Relaxed structures from a DFT study of one HF molecule on free-standing monolayer h-BN with a divacancy

They can include metastable forms, forms that only their symmetry keeps from distorting, and reference structures, such as a clean host or a free molecule. Many lattices were held, and may come from another functional. Learned potentials proposed many of the starting structures, and made any amorphous part.

A sheet (35 B, 1 F, 1 H and 35 N atoms), relaxed in r2SCAN+rVV10:
72
Lattice="14.9898 0 0 -7.4949 12.9816 0 0 0 14" pbc="T T F"
N -4.328 12.547 5.14
B 1.82 0.072 5.181
B 4.384 0.317 5.172
B 6.876 0.357 5.209
B 9.365 0.393 5.243
N -0.873 1.569 5.243
N 1.762 1.559 5.206
N 4.325 1.756 5.191
N 6.826 1.805 5.212
N 9.301 1.835 5.246
B 0.487 2.236 5.229
B 3.028 2.393 5.204
B 5.568 2.512 5.204
B 8.058 2.55 5.228
N 0.551 3.776 5.237
N 3.064 3.868 5.216
N 5.576 3.964 5.209
N 8.068 3.999 5.225
N 10.558 4.013 5.248
B -0.641 4.599 5.244
B 1.813 4.57 5.23
B 4.319 4.66 5.214
B 6.823 4.717 5.215
B 9.318 4.731 5.231
B 11.839 4.678 5.246
N -3.118 6.118 5.232
N -0.604 6.062 5.24
N 1.875 6.061 5.236
N 4.369 6.135 5.22
N 6.852 6.174 5.213
N 9.347 6.171 5.218
B -1.844 6.805 5.23
B 0.645 6.804 5.238
B 3.128 6.851 5.231
B 5.621 6.914 5.216
B 8.105 6.907 5.21
B 10.626 6.852 5.216
N -4.334 8.288 5.194
N -1.818 8.251 5.216
N 0.68 8.265 5.236
N 3.186 8.332 5.237
N 5.679 8.398 5.219
N 8.139 8.362 5.201
B -3.062 8.974 5.194
B -0.568 8.985 5.222
B 1.927 9.025 5.238
B 9.415 9.03 5.183
B 4.445 9.13 5.231
B 6.939 9.166 5.209
N -3.035 10.409 5.173
N -0.557 10.434 5.213
N -5.533 10.46 5.156
N 1.946 10.477 5.239
N 4.503 10.62 5.238
N 7.028 10.68 5.212
B -4.265 11.12 5.157
B -1.805 11.151 5.19
B 0.681 11.18 5.227
B 3.194 11.242 5.243
B 5.803 11.447 5.23
B 8.345 11.375 5.186
N -1.847 12.595 5.184
N 0.64 12.627 5.228
N 5.702 12.957 5.243
B 11.853 0.476 5.255
N 11.739 1.88 5.267
B 13.012 2.483 5.255
B 10.52 2.583 5.256
N -1.911 3.929 5.252
N 3.139 12.676 5.251
F -5.245 12.038 8.071
H -5.691 11.829 8.86

A sheet (35 B, 1 F, 1 H and 35 N atoms), relaxed in r2SCAN+rVV10:
72
Lattice="14.9898 0 0 -7.4949 12.9816 0 0 0 14" pbc="T T F"
H 13.848 0.342 7.035
B 1.987 0.417 6.992
B 4.402 0.37 6.981
B 6.876 0.365 6.98
B 9.358 0.365 6.993
B 11.84 0.364 7.017
N -0.63 1.818 7.034
N 1.865 1.79 6.997
N 4.372 1.802 6.983
N 6.867 1.805 6.983
N 9.361 1.806 6.996
N 11.857 1.807 7.019
B 0.547 2.517 7.009
B 3.122 2.53 6.988
B 5.626 2.53 6.982
B 8.122 2.527 6.988
B 10.625 2.522 7.004
B 13.149 2.512 7.019
N -1.88 3.98 6.998
N 0.626 3.977 6.99
N 3.121 3.964 6.982
N 5.619 3.969 6.98
N 8.116 3.97 6.985
N 10.613 3.971 6.994
B -0.63 4.686 6.988
B 1.861 4.688 6.98
B 4.369 4.689 6.978
B 6.871 4.688 6.98
B 9.372 4.684 6.985
B 11.871 4.684 6.989
N -3.123 6.133 6.975
N -0.625 6.137 6.973
N 1.875 6.134 6.971
N 4.373 6.133 6.974
N 6.869 6.133 6.977
N 9.367 6.132 6.977
B -1.871 6.847 6.97
B 8.12 6.844 6.976
B 10.623 6.839 6.974
B 0.622 6.851 6.969
B 3.12 6.854 6.971
B 5.62 6.854 6.976
N -4.365 8.287 6.97
N -1.872 8.295 6.965
N 0.624 8.296 6.965
N 3.123 8.296 6.97
N 5.625 8.302 6.979
N 8.121 8.297 6.977
B -3.114 9.005 6.967
B -0.621 9.013 6.965
B 1.872 9.017 6.969
B 4.367 9.024 6.979
B 6.869 9.013 6.983
B 9.381 8.982 6.975
N -5.599 10.442 6.98
N -3.116 10.454 6.969
N -0.625 10.457 6.967
N 1.867 10.456 6.976
N 4.367 10.457 6.989
N 6.881 10.48 6.993
B 8.141 11.06 6.989
B -4.344 11.165 6.977
B -1.861 11.178 6.97
B 0.626 11.18 6.974
B 3.115 11.185 6.989
B 5.596 11.223 7.005
F -6.748 12.542 6.994
N -4.352 12.611 6.983
N -1.868 12.62 6.975
N 0.615 12.621 6.981
N 3.093 12.619 7.001
N 5.555 12.609 7.027

A sheet (35 B, 1 F, 1 H and 35 N atoms), relaxed in r2SCAN+rVV10:
72
Lattice="14.9898 0 0 -7.4949 12.9816 0 0 0 14" pbc="T T F"
B 1.84 0.061 5.697
B 4.407 0.303 5.692
B 6.898 0.341 5.682
B 9.386 0.376 5.666
B 11.869 0.454 5.663
N 1.791 1.553 5.673
N 4.352 1.741 5.677
N 6.852 1.789 5.678
N 9.328 1.818 5.674
N 11.769 1.86 5.687
B 0.534 2.249 5.702
B 3.059 2.383 5.677
B 5.595 2.497 5.68
B 8.084 2.533 5.685
B 10.546 2.566 5.697
N 0.581 3.771 5.717
N 3.092 3.856 5.685
N 5.603 3.948 5.687
N 8.094 3.981 5.704
N 10.585 3.994 5.734
B -0.617 4.588 5.749
B 1.845 4.563 5.706
B 4.347 4.646 5.69
B 6.85 4.7 5.703
B 9.343 4.714 5.728
N -0.581 6.048 5.746
N 1.899 6.048 5.712
N 4.394 6.118 5.699
N 6.878 6.156 5.716
N 9.372 6.153 5.745
B 0.668 6.79 5.727
B 3.153 6.835 5.704
B 5.646 6.895 5.709
B 8.13 6.888 5.735
N -1.797 8.236 5.75
N 0.701 8.249 5.721
N 3.206 8.312 5.701
N 8.163 8.342 5.741
N 5.702 8.376 5.712
B -0.547 8.969 5.729
B 1.948 9.007 5.704
B 4.466 9.104 5.7
B 6.961 9.143 5.726
N -5.513 10.445 5.743
N -3.016 10.395 5.739
N -0.537 10.418 5.712
N 1.965 10.459 5.689
N 4.518 10.592 5.692
N 7.047 10.654 5.721
B -4.246 11.105 5.732
B -1.785 11.135 5.716
B 0.702 11.163 5.691
B 3.212 11.22 5.678
B 5.817 11.403 5.704
B 8.36 11.355 5.724
N -4.309 12.533 5.705
N -1.827 12.58 5.695
N 0.661 12.609 5.675
N 3.158 12.656 5.656
N 5.699 12.902 5.657
N -0.831 1.571 5.818
B 13.034 2.472 5.756
N -1.886 3.914 5.77
B 11.862 4.664 5.757
N -3.094 6.101 5.762
B -1.822 6.791 5.756
B 10.649 6.836 5.757
N -4.313 8.272 5.759
B -3.042 8.958 5.752
B 9.436 9.013 5.751
H 14.388 0.926 7.48
F 14.614 0.597 8.344
